Relaxed structures: Li2GaPTe

The amount of Si in Li2GaPTe was varied, by putting it in place of one Ga atom in cells of 40 and 20 atoms. In each cell the atoms and the lattice relaxed.

Li2GaPTe (P4/mmm), relaxed in PBE (VASP):
{"group": "P4/mmm", "cell": {"a": 3.622, "c": 7.802}, "sites": [["Ga", "1b", 0, 0, 0.5], ["Li", "2h", 0.5, 0.5, 0.1835], ["P", "1d", 0.5, 0.5, 0.5], ["Te", "1a", 0, 0, 0]]}

Li2GaPTe (P4/mmm), relaxed in r2SCAN+D3(BJ) (GPAW):
{"group": "P4/mmm", "cell": {"a": 3.582, "c": 7.669}, "sites": [["Ga", "1b", 0, 0, 0.5], ["Li", "2h", 0.5, 0.5, 0.1812], ["P", "1d", 0.5, 0.5, 0.5], ["Te", "1a", 0, 0, 0]]}

Si substituting for Ga in Li2GaPTe (P4/mmm), 12.5% Si, relaxed in PBE (VASP):
{"group": "I4/mmm", "cell": {"a": 10.247, "c": 15.5}, "sites": [["Ga", "2b", 0, 0, 0.5], ["Ga", "4c", 0, 0.5, 0], ["Ga", "8h", 0.2495, 0.2495, 0], ["Li", "16n", 0, 0.2459, 0.1597], ["Li", "16n", 0, 0.2525, 0.3413], ["P", "8i", 0, 0.2352, 0], ["P", "8j", 0, 0.257, 0.5], ["Si", "2a", 0, 0, 0], ["Te", "4d", 0, 0.5, 0.25], ["Te", "4e", 0, 0, 0.2563], ["Te", "8f", 0.25, 0.25, 0.25]]}

Si substituting for Ga in Li2GaPTe (P4/mmm), 25% Si, relaxed in PBE (VASP):
{"group": "I4/mmm", "cell": {"a": 7.237, "c": 15.493}, "sites": [["Ga", "2b", 0, 0, 0.5], ["Ga", "4c", 0, 0.5, 0], ["Li", "16m", 0.2417, 0.2417, 0.1592], ["P", "8h", 0.2358, 0.2358, 0], ["Si", "2a", 0, 0, 0], ["Te", "4d", 0, 0.5, 0.25], ["Te", "4e", 0, 0, 0.2591]]}

Si substituting for Ga in Li2GaPTe (P4/mmm), 25% Si, relaxed in r2SCAN+D3(BJ) (GPAW):
{"group": "I4/mmm", "cell": {"a": 7.17, "c": 15.23}, "sites": [["Ga", "2b", 0, 0, 0.5], ["Ga", "4c", 0, 0.5, 0], ["Li", "16m", 0.2397, 0.2397, 0.1603], ["P", "8h", 0.2375, 0.2375, 0], ["Si", "2a", 0, 0, 0], ["Te", "4d", 0, 0.5, 0.25], ["Te", "4e", 0, 0, 0.2623]]}
